Relaxed point defects in Ti3Ta3C5 (Cm)

Each is one defect in a periodic cell, named by the atoms that it adds and removes. Nearby atoms may have rearranged, and its site needn't be the most stable one. Unless it was free, the lattice is the bulk crystal's, which may come from another functional.

Cu in place of one Ti atom (C30CuTa18Ti17), relaxed in r2SCAN:
66
Lattice="0 9.3112 0 -8.1048 -4.6556 0.0024 -3.6104 0 10.1261" pbc="T T T"
C -5.408 1.545 0.036
C -0.034 1.532 0.003
C -8.105 3.105 0.029
C -2.697 3.104 0.036
C -2.707 6.208 0.023
Cu -7.117 -1.706 1.24
Ti -7.143 1.637 1.297
Ti -1.73 1.67 1.308
Ti -4.44 3.002 1.297
Ti -7.327 4.676 1.347
Ti -4.458 6.317 1.277
Ti -1.739 7.651 1.282
Ti -4.646 -0.004 1.364
Ti -1.912 4.647 1.366
C -3.613 -1.553 2.506
C -0.919 0.014 2.502
C -6.307 0.05 2.546
C -3.609 1.556 2.523
C -6.304 3.104 2.526
C -0.951 3.124 2.549
C -3.621 4.654 2.518
C -0.898 6.211 2.509
C -6.296 6.179 2.563
Ta -8.014 0.007 3.724
Ta -2.617 0.003 3.723
Ta -5.311 4.648 3.729
Ta -8.165 -2.992 3.765
Ta -5.485 -1.639 3.757
Ta -5.456 1.649 3.813
Ta -8.166 3.031 3.793
Ta -2.776 3.024 3.819
Ta -2.764 6.291 3.787
C -9.912 -3.107 5.097
C -7.212 -1.546 5.085
C -7.216 1.559 5.093
C -9.915 3.104 5.09
C -4.509 3.108 5.109
C -4.513 6.215 5.085
Ti -6.244 6.314 6.34
Ti -3.546 7.654 6.342
Ti -8.945 -1.66 6.357
Ti -6.431 0.011 6.398
Ti -3.547 1.643 6.365
Ti -8.951 1.651 6.355
Ti -6.249 3.012 6.364
Ti -9.127 4.656 6.408
Ti -3.718 4.656 6.418
C -8.106 -3.102 7.578
C -10.807 -1.557 7.605
C -8.125 0.003 7.571
C -2.718 -0.002 7.581
C -5.408 1.556 7.586
C -8.108 3.098 7.584
C -5.423 4.656 7.574
C -2.704 6.212 7.575
C -5.405 7.75 7.564
Ta -7.232 -1.628 8.84
Ta -9.814 -0.015 8.81
Ta -4.438 -0.029 8.776
Ta -7.126 4.658 8.793
Ta -9.967 -3.02 8.891
Ta -7.264 1.631 8.861
Ta -9.965 3.025 8.864
Ta -4.551 3.007 8.882
Ta -4.544 6.253 8.863
C -8.975 -1.536 10.122

Cu in place of one Ta atom (C30CuTa17Ti18), relaxed in r2SCAN:
66
Lattice="0 9.3112 0 -8.1048 -4.6556 0.0024 -3.6104 0 10.1261" pbc="T T T"
C -8.109 -3.101 0.025
C -5.402 -1.555 0.033
C -5.404 1.546 0.048
C -8.106 3.104 0.038
C -2.707 3.108 0.03
C -2.706 6.211 0.035
Ti -7.148 -1.665 1.271
Ti -7.12 1.663 1.33
Ti -1.724 1.662 1.266
Ti -4.449 2.975 1.323
Ti -7.334 4.663 1.34
Ti -4.442 6.301 1.295
Ti -1.733 7.658 1.298
Ti -4.626 0 1.374
Ti -1.922 4.654 1.361
C -9.001 -1.548 2.523
C -6.319 -0.045 2.504
C -0.915 -0.002 2.512
C -3.565 1.533 2.497
C -8.989 1.554 2.53
C -6.32 3.14 2.477
C -3.622 4.642 2.525
C -6.299 6.206 2.516
C -3.605 7.756 2.527
Ta -7.979 0.013 3.725
Ta -2.618 0.01 3.709
Ta -5.331 4.604 3.733
Ta -8.162 -3.023 3.79
Ta -5.464 -1.626 3.784
Cu -5.466 1.644 3.784
Ta -8.114 3.011 3.811
Ta -2.788 2.997 3.78
Ta -2.756 6.29 3.801
C -7.203 -1.542 5.088
C -7.246 1.538 5.12
C -1.822 1.548 5.082
C -9.902 3.101 5.09
C -4.483 3.116 5.109
C -4.51 6.198 5.088
Ti -3.56 1.676 6.333
Ti -6.237 2.988 6.313
Ti -3.56 7.686 6.347
Ti -8.948 -1.656 6.352
Ti -6.445 0.019 6.401
Ti -8.976 1.655 6.379
Ti -9.129 4.653 6.417
Ti -3.714 4.68 6.436
Ti -6.243 6.311 6.351
C -8.108 -3.096 7.576
C -8.132 0.002 7.583
C -2.727 -0.002 7.576
C -5.409 1.557 7.554
C -8.114 3.103 7.588
C -2.704 3.102 7.573
C -5.428 4.66 7.574
C -2.706 6.218 7.59
C -5.405 7.755 7.581
Ta -9.829 -0.006 8.811
Ta -4.435 0.004 8.789
Ta -7.124 4.657 8.8
Ta -9.97 -3.033 8.85
Ta -7.266 -1.626 8.86
Ta -7.268 1.639 8.861
Ta -9.972 3.022 8.872
Ta -4.562 3.04 8.852
Ta -4.561 6.29 8.873

Cu in place of one C atom (C29CuTa18Ti18), relaxed in r2SCAN:
66
Lattice="0 9.3112 0 -8.1048 -4.6556 0.0024 -3.6104 0 10.1261" pbc="T T T"
C -5.398 -1.547 0.022
C -5.409 1.561 0.026
C -8.106 3.095 0.028
C -2.712 3.108 0.03
C -2.702 6.216 0.024
Cu -8.11 -3.163 0.149
Ti -4.592 0.011 1.347
Ti -7.146 1.617 1.285
Ti -4.464 3.029 1.289
Ti -1.912 4.652 1.346
Ti -4.457 6.307 1.276
Ti -1.733 7.677 1.279
Ti -7.073 -1.49 1.361
Ti -1.923 1.646 1.39
Ti -7.227 4.514 1.478
C -6.296 -3.094 2.527
C -6.3 0.014 2.545
C -0.914 3.105 2.517
C -3.623 4.664 2.518
C -0.906 6.211 2.518
C -3.595 7.753 2.517
C -0.918 9.301 2.531
C -3.624 1.572 2.551
C -6.3 3.065 2.562
Ta -8.16 -3.027 3.767
Ta -5.454 -1.635 3.8
Ta -8.032 0.001 3.753
Ta -2.622 -0.007 3.752
Ta -5.449 1.611 3.814
Ta -8.173 3.01 3.815
Ta -2.75 3.048 3.819
Ta -5.31 4.658 3.751
Ta -2.755 6.282 3.781
C -9.907 -3.099 5.089
C -7.208 -1.555 5.082
C -7.219 1.548 5.1
C -9.914 3.09 5.094
C -4.511 3.108 5.1
C -4.503 6.207 5.088
Ti -8.95 -1.635 6.33
Ti -6.258 3 6.348
Ti -6.254 6.291 6.348
Ti -3.529 7.644 6.332
Ti -6.444 0.005 6.388
Ti -8.951 1.653 6.366
Ti -3.546 1.653 6.36
Ti -9.119 4.648 6.385
Ti -3.722 4.661 6.389
C -8.095 -3.084 7.548
C -2.721 -0.006 7.542
C -5.444 4.663 7.547
C -5.405 7.731 7.538
C -10.799 -1.548 7.563
C -8.129 0.01 7.567
C -10.798 1.561 7.575
C -5.412 1.561 7.558
C -8.112 3.095 7.577
Ta -4.486 -0.084 8.669
Ta -9.849 -3.03 8.762
Ta -9.844 -0.003 8.793
Ta -4.604 3.137 8.785
Ta -7.158 4.662 8.801
Ta -7.248 -1.598 8.864
Ta -7.246 1.621 8.871
Ta -9.965 3.051 8.869
Ta -4.553 6.255 8.868
